Relaxed crystal structures

MgZnO2 (R-3m), relaxed in r2SCAN:
{"group": "R-3m", "cell": {"a": 2.998, "c": 29.327}, "sites": [["Zn", "6c", 0, 0, 0.3756], ["Mg", "6c", 0, 0, 0.1254], ["O", "3a", 0, 0, 0], ["O", "3b", 0, 0, 0.5], ["O", "6c", 0, 0, 0.2484]]}
